Relaxed structures: La4Zn3Si5

In La4Zn3Si5, one Zn atom in 9 (site 1 of 2) was replaced by Cu, Ga or Ag. All runs used one cell of 36 atoms, in which the atoms and the lattice relaxed.

La4Zn3Si5 (P-6m2), relaxed in r2SCAN:
{"group": "P-6m2", "cell": {"a": 4.191, "c": 17.549}, "sites": [["La", "2g", 0, 0, 0.1266], ["La", "2g", 0, 0, 0.38], ["Si", "1c", "1/3", "2/3", 0], ["Si", "1d", "1/3", "2/3", 0.5], ["Si", "1f", "2/3", "1/3", 0.5], ["Si", "2i", "2/3", "1/3", 0.2502], ["Zn", "1e", "2/3", "1/3", 0], ["Zn", "2h", "1/3", "2/3", 0.2517]]}

La4Zn3Si5 (P-6m2), relaxed in PBEsol:
{"group": "P-6m2", "cell": {"a": 4.166, "c": 17.113}, "sites": [["La", "2g", 0, 0, 0.1266], ["La", "2g", 0, 0, 0.3796], ["Si", "1c", "1/3", "2/3", 0], ["Si", "1d", "1/3", "2/3", 0.5], ["Si", "1f", "2/3", "1/3", 0.5], ["Si", "2i", "2/3", "1/3", 0.2502], ["Zn", "1e", "2/3", "1/3", 0], ["Zn", "2h", "1/3", "2/3", 0.2521]]}

La4Zn3Si5 (P-6m2), relaxed in HSE06:
{"group": "P-6m2", "cell": {"a": 4.21, "c": 17.357}, "sites": [["La", "2g", 0, 0, 0.1269], ["La", "2g", 0, 0, 0.3806], ["Si", "1c", "1/3", "2/3", 0], ["Si", "1d", "1/3", "2/3", 0.5], ["Si", "1f", "2/3", "1/3", 0.5], ["Si", "2i", "2/3", "1/3", 0.25], ["Zn", "1e", "2/3", "1/3", 0], ["Zn", "2h", "1/3", "2/3", 0.2526]]}

Cu substituting for Zn (site 1 of 2) in La4Zn3Si5 (P-6m2), 1 in 9, relaxed in r2SCAN:
{"group": "P-62m", "cell": {"a": 7.254, "c": 17.519}, "sites": [["Cu", "1a", 0, 0, 0], ["La", "6i", 0, 0.6665, 0.3798], ["La", "6i", 0, 0.6668, 0.1248], ["Si", "1b", 0, 0, 0.5], ["Si", "2d", "1/3", "2/3", 0.5], ["Si", "2e", 0, 0, 0.2501], ["Si", "3f", 0, 0.3275, 0], ["Si", "3g", 0, 0.3332, 0.5], ["Si", "4h", "1/3", "2/3", 0.249], ["Zn", "2c", "1/3", "2/3", 0], ["Zn", "6i", 0, 0.3331, 0.2512]]}

Cu substituting for Zn (site 1 of 2) in La4Zn3Si5 (P-6m2), 1 in 9, relaxed in PBEsol:
{"group": "P-62m", "cell": {"a": 7.21, "c": 17.094}, "sites": [["Cu", "1a", 0, 0, 0], ["La", "6i", 0, 0.3324, 0.125], ["La", "6i", 0, 0.3335, 0.3794], ["Si", "1b", 0, 0, 0.5], ["Si", "2d", "1/3", "2/3", 0.5], ["Si", "2e", 0, 0, 0.2504], ["Si", "3f", 0, 0.6722, 0], ["Si", "3g", 0, 0.6667, 0.5], ["Si", "4h", "1/3", "2/3", 0.2491], ["Zn", "2c", "1/3", "2/3", 0], ["Zn", "6i", 0, 0.6667, 0.2517]]}

Cu substituting for Zn (site 1 of 2) in La4Zn3Si5 (P-6m2), 1 in 9, relaxed in HSE06:
{"group": "P-62m", "cell": {"a": 7.288, "c": 17.328}, "sites": [["Cu", "1a", 0, 0, 0], ["La", "6i", 0, 0.6663, 0.1251], ["La", "6i", 0, 0.6664, 0.3804], ["Si", "1b", 0, 0, 0.5], ["Si", "2d", "1/3", "2/3", 0.5], ["Si", "2e", 0, 0, 0.25], ["Si", "3f", 0, 0.3282, 0], ["Si", "3g", 0, 0.3333, 0.5], ["Si", "4h", "1/3", "2/3", 0.2488], ["Zn", "2c", "1/3", "2/3", 0], ["Zn", "6i", 0, 0.3329, 0.2522]]}

Ga substituting for Zn (site 1 of 2) in La4Zn3Si5 (P-6m2), 1 in 9, relaxed in r2SCAN:
{"group": "P-62m", "cell": {"a": 7.252, "c": 17.573}, "sites": [["Ga", "1a", 0, 0, 0], ["La", "6i", 0, 0.3309, 0.1274], ["La", "6i", 0, 0.3334, 0.3799], ["Si", "1b", 0, 0, 0.5], ["Si", "2d", "1/3", "2/3", 0.5], ["Si", "2e", 0, 0, 0.2512], ["Si", "3f", 0, 0.6635, 0], ["Si", "3g", 0, 0.6666, 0.5], ["Si", "4h", "1/3", "2/3", 0.2507], ["Zn", "2c", "1/3", "2/3", 0], ["Zn", "6i", 0, 0.6664, 0.2516]]}

Ga substituting for Zn (site 1 of 2) in La4Zn3Si5 (P-6m2), 1 in 9, relaxed in PBEsol:
{"group": "P-62m", "cell": {"a": 7.21, "c": 17.133}, "sites": [["Ga", "1a", 0, 0, 0], ["La", "6i", 0, 0.3312, 0.1272], ["La", "6i", 0, 0.3334, 0.3795], ["Si", "1b", 0, 0, 0.5], ["Si", "2d", "1/3", "2/3", 0.5], ["Si", "2e", 0, 0, 0.2512], ["Si", "3f", 0, 0.6636, 0], ["Si", "3g", 0, 0.6666, 0.5], ["Si", "4h", "1/3", "2/3", 0.2507], ["Zn", "2c", "1/3", "2/3", 0], ["Zn", "6i", 0, 0.6664, 0.2519]]}

Ga substituting for Zn (site 1 of 2) in La4Zn3Si5 (P-6m2), 1 in 9, relaxed in HSE06:
{"group": "P-62m", "cell": {"a": 7.28, "c": 17.385}, "sites": [["Ga", "1a", 0, 0, 0], ["La", "6i", 0, 0.6666, 0.3804], ["La", "6i", 0, 0.6695, 0.1275], ["Si", "1b", 0, 0, 0.5], ["Si", "2d", "1/3", "2/3", 0.5], ["Si", "2e", 0, 0, 0.2511], ["Si", "3f", 0, 0.3354, 0], ["Si", "3g", 0, 0.3334, 0.5], ["Si", "4h", "1/3", "2/3", 0.2506], ["Zn", "2c", "1/3", "2/3", 0], ["Zn", "6i", 0, 0.3337, 0.2523]]}

Ag substituting for Zn (site 1 of 2) in La4Zn3Si5 (P-6m2), 1 in 9, relaxed in r2SCAN:
{"group": "P-62m", "cell": {"a": 7.291, "c": 17.502}, "sites": [["Ag", "1a", 0, 0, 0], ["La", "6i", 0, 0.3335, 0.3802], ["La", "6i", 0, 0.3355, 0.126], ["Si", "1b", 0, 0, 0.5], ["Si", "2d", "1/3", "2/3", 0.5], ["Si", "2e", 0, 0, 0.2501], ["Si", "3f", 0, 0.657, 0], ["Si", "3g", 0, 0.6668, 0.5], ["Si", "4h", "1/3", "2/3", 0.2497], ["Zn", "2c", "1/3", "2/3", 0], ["Zn", "6i", 0, 0.6672, 0.2518]]}

Ag substituting for Zn (site 1 of 2) in La4Zn3Si5 (P-6m2), 1 in 9, relaxed in PBEsol:
{"group": "P-62m", "cell": {"a": 7.245, "c": 17.077}, "sites": [["Ag", "1a", 0, 0, 0], ["La", "6i", 0, 0.3336, 0.3798], ["La", "6i", 0, 0.3348, 0.1263], ["Si", "1b", 0, 0, 0.5], ["Si", "2d", "1/3", "2/3", 0.5], ["Si", "2e", 0, 0, 0.2505], ["Si", "3f", 0, 0.6579, 0], ["Si", "3g", 0, 0.6667, 0.5], ["Si", "4h", "1/3", "2/3", 0.2499], ["Zn", "2c", "1/3", "2/3", 0], ["Zn", "6i", 0, 0.667, 0.2524]]}

Ag substituting for Zn (site 1 of 2) in La4Zn3Si5 (P-6m2), 1 in 9, relaxed in HSE06:
{"group": "P-62m", "cell": {"a": 7.32, "c": 17.32}, "sites": [["Ag", "1a", 0, 0, 0], ["La", "6i", 0, 0.3336, 0.3808], ["La", "6i", 0, 0.336, 0.1262], ["Si", "1b", 0, 0, 0.5], ["Si", "2d", "1/3", "2/3", 0.5], ["Si", "2e", 0, 0, 0.2501], ["Si", "3f", 0, 0.658, 0], ["Si", "3g", 0, 0.6667, 0.5], ["Si", "4h", "1/3", "2/3", 0.2494], ["Zn", "2c", "1/3", "2/3", 0], ["Zn", "6i", 0, 0.6674, 0.2528]]}
